Relaxed structures from a DFT study of H2O adsorbed on fluorinated rutile TiO2(110), with 5.2 terminal F and 5.2 bridging F per nm²

They can include metastable forms and reference structures, such as a clean host or a free molecule. Learned potentials proposed many of the starting structures, and made any amorphous part.

A slab (F12H14O73Ti36), relaxed in r2SCAN+rVV10 with the first 54 atoms held:
135
Lattice="10.9719 0 0 3.3121 10.4601 0 0 0 28" pbc="T T F"
H 0.694 0.504 5
H 3.074 2.247 5
H 5.455 3.991 5
H 7.835 5.734 5
H 10.216 7.477 5
H 12.597 9.221 5
H 6.2 1.511 5.433
O 2.484 1.582 5.391
O 4.865 3.325 5.391
H 8.581 3.255 5.433
H 10.962 4.998 5.433
O 7.245 5.068 5.391
H 2.371 6.741 5.433
O 9.626 6.812 5.391
H 4.751 8.485 5.433
O 12.007 8.555 5.391
H 7.132 10.228 5.433
O 3.415 10.299 5.391
O 6.676 0.872 6.001
O 9.057 2.615 6.001
O 11.438 4.358 6.001
O 2.846 6.102 6.001
O 5.227 7.845 6.001
O 7.608 9.588 6.001
Ti 0 0 7.27
Ti 5.486 0 7.27
O 9.032 0.152 7.27
O 4.321 1.591 7.27
Ti 2.381 1.743 7.27
Ti 7.867 1.743 7.27
O 11.413 1.895 7.27
O 6.701 3.335 7.27
Ti 4.761 3.487 7.27
Ti 10.247 3.487 7.27
O 2.821 3.639 7.27
O 9.082 5.078 7.27
Ti 1.656 5.23 7.27
Ti 7.142 5.23 7.27
O 5.202 5.382 7.27
O 11.463 6.821 7.27
Ti 4.037 6.973 7.27
Ti 9.523 6.973 7.27
O 7.583 7.125 7.27
O 2.871 8.565 7.27
Ti 6.417 8.717 7.27
Ti 11.903 8.717 7.27
O 9.963 8.869 7.27
O 5.252 10.308 7.27
O 6.676 0.872 8.538
O 9.057 2.615 8.538
O 11.438 4.358 8.538
O 2.846 6.102 8.538
O 5.227 7.845 8.538
O 7.608 9.588 8.538
O 2.402 1.737 9.283
O 4.785 3.476 9.279
O 7.171 5.215 9.278
O 9.549 6.955 9.279
O 11.925 8.706 9.281
O 3.332 10.452 9.283
Ti 6.685 0.853 10.476
O 4.756 0.998 10.53
O 11.003 2.466 10.526
O 9.521 4.489 10.542
O 4.8 5.955 10.508
Ti 2.866 6.089 10.475
Ti 8.327 6.089 10.532
O 7.173 7.695 10.521
Ti 5.236 7.83 10.504
O 3.315 7.978 10.53
O 9.549 9.432 10.508
Ti 7.624 9.579 10.503
O 5.692 9.717 10.539
O 8.621 0.726 10.553
Ti 1.196 0.84 10.55
Ti 3.559 2.589 10.59
Ti 9.084 2.614 10.556
O 7.145 2.74 10.567
O 2.409 4.211 10.553
Ti 5.937 4.317 10.555
Ti 11.433 4.336 10.556
O 11.906 6.227 10.567
Ti 10.736 7.831 10.553
Ti 13.1 9.575 10.59
O 0.019 0.001 11.82
O 2.388 1.736 11.821
O 4.781 3.482 11.806
O 7.156 5.236 11.813
O 9.53 6.975 11.814
O 11.916 8.707 11.806
O 6.639 0.8 12.479
O 2.938 6.124 12.479
O 5.245 7.833 12.519
O 7.626 9.576 12.519
O 9.127 2.639 12.563
O 11.405 4.307 12.563
Ti 7.847 1.779 13.53
Ti 12.612 5.269 13.53
O 9.019 0.133 13.731
O 6.726 3.287 13.705
O 2.857 3.655 13.732
O 9.134 5.021 13.724
O 11.515 6.794 13.706
Ti 6.363 8.803 13.677
Ti 5.447 0.064 13.762
O 4.354 1.549 13.782
Ti 7.085 5.284 13.806
O 5.213 5.396 13.817
Ti 3.999 7.039 13.762
O 7.589 7.132 13.803
Ti 9.5 7.053 13.806
O 2.915 8.53 13.782
O 9.96 8.872 13.818
O 5.274 10.293 13.767
Ti 10.922 0.083 13.896
Ti 2.329 1.825 13.897
O 11.391 1.939 13.89
Ti 4.768 3.499 13.906
Ti 11.902 8.723 13.908
Ti 10.164 3.613 14.132
F 6.697 0.862 14.973
F 8.939 2.378 15.018
F 11.711 4.409 15.017
F 2.863 6.088 14.973
F 5.257 7.852 15.023
F 7.604 9.571 15.024
F 2.456 1.733 15.649
F 7.256 5.077 15.599
F 9.65 6.827 15.599
F 3.312 10.395 15.648
F 4.813 3.438 15.66
F 11.948 8.666 15.661
O 9.718 4.223 16.183
H 8.749 4.248 16.287
H 9.976 5.157 16.285

A slab (F12H14O73Ti36), relaxed in r2SCAN+rVV10 with the first 54 atoms held:
135
Lattice="10.9719 0 0 3.3121 10.4601 0 0 0 28" pbc="T T F"
H 0.694 0.504 5
H 3.074 2.247 5
H 5.455 3.991 5
H 7.835 5.734 5
H 10.216 7.477 5
H 12.597 9.221 5
H 6.2 1.511 5.433
O 2.484 1.582 5.391
O 4.865 3.325 5.391
H 8.581 3.255 5.433
H 10.962 4.998 5.433
O 7.245 5.068 5.391
H 2.371 6.741 5.433
O 9.626 6.812 5.391
H 4.751 8.485 5.433
O 12.007 8.555 5.391
H 7.132 10.228 5.433
O 3.415 10.299 5.391
O 6.676 0.872 6.001
O 9.057 2.615 6.001
O 11.438 4.358 6.001
O 2.846 6.102 6.001
O 5.227 7.845 6.001
O 7.608 9.588 6.001
Ti 0 0 7.27
Ti 5.486 0 7.27
O 9.032 0.152 7.27
O 4.321 1.591 7.27
Ti 2.381 1.743 7.27
Ti 7.867 1.743 7.27
O 11.413 1.895 7.27
O 6.701 3.335 7.27
Ti 4.761 3.487 7.27
Ti 10.247 3.487 7.27
O 2.821 3.639 7.27
O 9.082 5.078 7.27
Ti 1.656 5.23 7.27
Ti 7.142 5.23 7.27
O 5.202 5.382 7.27
O 11.463 6.821 7.27
Ti 4.037 6.973 7.27
Ti 9.523 6.973 7.27
O 7.583 7.125 7.27
O 2.871 8.565 7.27
Ti 6.417 8.717 7.27
Ti 11.903 8.717 7.27
O 9.963 8.869 7.27
O 5.252 10.308 7.27
O 6.676 0.872 8.538
O 9.057 2.615 8.538
O 11.438 4.358 8.538
O 2.846 6.102 8.538
O 5.227 7.845 8.538
O 7.608 9.588 8.538
O 2.402 1.737 9.284
O 4.785 3.476 9.279
O 7.171 5.215 9.278
O 9.549 6.955 9.279
O 11.926 8.706 9.281
O 3.332 10.452 9.282
Ti 1.19 0.838 10.549
Ti 6.684 0.85 10.476
O 4.756 0.998 10.53
O 11.002 2.466 10.526
O 9.521 4.489 10.542
O 4.8 5.954 10.508
Ti 2.866 6.085 10.476
Ti 8.322 6.086 10.534
O 7.173 7.695 10.521
Ti 5.232 7.83 10.504
O 3.315 7.978 10.53
O 9.549 9.432 10.508
Ti 7.622 9.576 10.504
O 5.692 9.717 10.539
O 8.621 0.726 10.553
Ti 3.555 2.584 10.591
Ti 9.081 2.614 10.556
O 7.144 2.739 10.568
O 2.408 4.21 10.553
Ti 5.933 4.313 10.554
Ti 11.432 4.335 10.556
O 11.906 6.226 10.567
Ti 10.732 7.826 10.552
Ti 13.095 9.571 10.591
O 0.019 0.001 11.82
O 2.388 1.735 11.822
O 4.78 3.481 11.806
O 7.156 5.236 11.814
O 9.53 6.974 11.814
O 11.916 8.707 11.806
O 6.639 0.799 12.479
O 2.938 6.123 12.479
O 5.245 7.833 12.519
O 7.626 9.575 12.519
O 9.127 2.64 12.563
O 11.405 4.308 12.563
Ti 7.846 1.779 13.53
Ti 12.612 5.268 13.531
O 9.018 0.132 13.731
O 6.726 3.287 13.705
O 2.856 3.655 13.732
O 9.134 5.021 13.725
O 11.515 6.793 13.707
Ti 6.363 8.803 13.677
Ti 5.446 0.064 13.763
O 4.354 1.548 13.782
Ti 7.086 5.284 13.807
O 5.214 5.396 13.817
Ti 3.999 7.039 13.762
O 7.589 7.132 13.803
Ti 9.5 7.052 13.808
O 2.915 8.53 13.781
O 9.96 8.871 13.819
O 5.273 10.292 13.767
Ti 10.921 0.082 13.896
Ti 2.329 1.824 13.897
O 11.391 1.939 13.89
Ti 4.768 3.5 13.905
Ti 11.901 8.723 13.908
Ti 10.164 3.611 14.132
F 6.696 0.863 14.973
F 8.939 2.377 15.017
F 11.712 4.407 15.018
F 2.862 6.088 14.973
F 5.258 7.851 15.023
F 7.603 9.571 15.024
F 2.456 1.732 15.65
F 7.256 5.076 15.6
F 9.65 6.828 15.6
F 3.312 10.396 15.648
F 4.814 3.438 15.659
F 11.949 8.662 15.661
O 9.718 4.22 16.184
H 8.749 4.253 16.288
H 9.984 5.152 16.29

A slab (F12H14O73Ti36), relaxed in r2SCAN+rVV10 with the first 54 atoms held:
135
Lattice="10.9719 0 0 3.3121 10.4601 0 0 0 28" pbc="T T F"
H 0.694 0.504 5
H 3.074 2.247 5
H 5.455 3.991 5
H 7.835 5.734 5
H 10.216 7.477 5
H 12.597 9.221 5
H 6.2 1.511 5.433
O 2.484 1.582 5.391
O 4.865 3.325 5.391
H 8.581 3.255 5.433
H 10.962 4.998 5.433
O 7.245 5.068 5.391
H 2.371 6.741 5.433
O 9.626 6.812 5.391
H 4.751 8.485 5.433
O 12.007 8.555 5.391
H 7.132 10.228 5.433
O 3.415 10.299 5.391
O 6.676 0.872 6.001
O 9.057 2.615 6.001
O 11.438 4.358 6.001
O 2.846 6.102 6.001
O 5.227 7.845 6.001
O 7.608 9.588 6.001
Ti 0 0 7.27
Ti 5.486 0 7.27
O 9.032 0.152 7.27
O 4.321 1.591 7.27
Ti 2.381 1.743 7.27
Ti 7.867 1.743 7.27
O 11.413 1.895 7.27
O 6.701 3.335 7.27
Ti 4.761 3.487 7.27
Ti 10.247 3.487 7.27
O 2.821 3.639 7.27
O 9.082 5.078 7.27
Ti 1.656 5.23 7.27
Ti 7.142 5.23 7.27
O 5.202 5.382 7.27
O 11.463 6.821 7.27
Ti 4.037 6.973 7.27
Ti 9.523 6.973 7.27
O 7.583 7.125 7.27
O 2.871 8.565 7.27
Ti 6.417 8.717 7.27
Ti 11.903 8.717 7.27
O 9.963 8.869 7.27
O 5.252 10.308 7.27
O 6.676 0.872 8.538
O 9.057 2.615 8.538
O 11.438 4.358 8.538
O 2.846 6.102 8.538
O 5.227 7.845 8.538
O 7.608 9.588 8.538
O 2.409 1.727 9.279
O 4.787 3.469 9.279
O 7.164 5.219 9.281
O 9.543 6.965 9.283
O 11.924 8.71 9.283
O 3.336 10.45 9.28
Ti 1.189 0.838 10.548
O 4.76 1.003 10.542
O 11.011 2.468 10.508
Ti 3.577 2.612 10.538
Ti 9.079 2.601 10.476
O 2.412 4.209 10.521
Ti 11.447 4.344 10.504
Ti 5.988 4.353 10.547
O 9.526 4.492 10.529
O 4.788 5.945 10.508
Ti 2.863 6.093 10.504
O 11.903 6.231 10.539
Ti 5.239 7.825 10.476
Ti 10.731 7.824 10.543
O 3.307 7.972 10.53
O 9.554 9.44 10.526
O 8.62 0.724 10.553
Ti 6.673 0.851 10.556
O 7.146 2.74 10.567
Ti 8.352 6.097 10.597
O 7.173 7.699 10.553
Ti 7.635 9.589 10.555
Ti 13.096 9.57 10.597
O 5.696 9.713 10.567
O 2.395 1.749 11.813
O 4.768 3.487 11.813
O 7.155 5.221 11.805
O 9.542 6.975 11.82
O 11.912 8.71 11.82
O 3.332 10.456 11.805
O 9.149 2.637 12.479
O 11.457 4.346 12.519
O 2.865 6.089 12.519
O 5.191 7.773 12.479
O 6.643 0.821 12.563
O 7.678 9.613 12.563
Ti 7.851 1.782 13.53
Ti 6.399 8.752 13.53
O 9.068 0.169 13.73
O 4.373 1.534 13.724
O 6.755 3.307 13.705
Ti 12.575 5.316 13.676
O 7.57 7.106 13.731
O 5.276 10.26 13.706
Ti 2.325 1.798 13.806
O 11.425 1.91 13.817
O 2.828 3.645 13.803
Ti 4.74 3.566 13.806
Ti 10.21 3.553 13.762
O 9.126 5.043 13.781
O 5.199 5.385 13.818
O 11.485 6.806 13.766
Ti 3.998 7.039 13.763
O 2.905 8.522 13.781
Ti 0.008 0.015 13.906
Ti 7.14 5.237 13.906
Ti 9.474 7.056 13.895
Ti 11.853 8.799 13.896
O 9.942 8.913 13.89
Ti 5.404 0.126 14.131
F 6.951 0.922 15.017
F 9.073 2.602 14.973
F 11.468 4.366 15.023
F 2.843 6.085 15.023
F 5.248 7.835 14.973
F 7.491 9.351 15.017
F 2.495 1.59 15.599
F 4.89 3.339 15.599
F 9.523 6.909 15.648
F 11.979 8.708 15.649
F 7.188 5.176 15.66
F 3.362 10.412 15.659
O 4.958 0.735 16.183
H 3.989 0.764 16.288
H 5.22 1.668 16.287
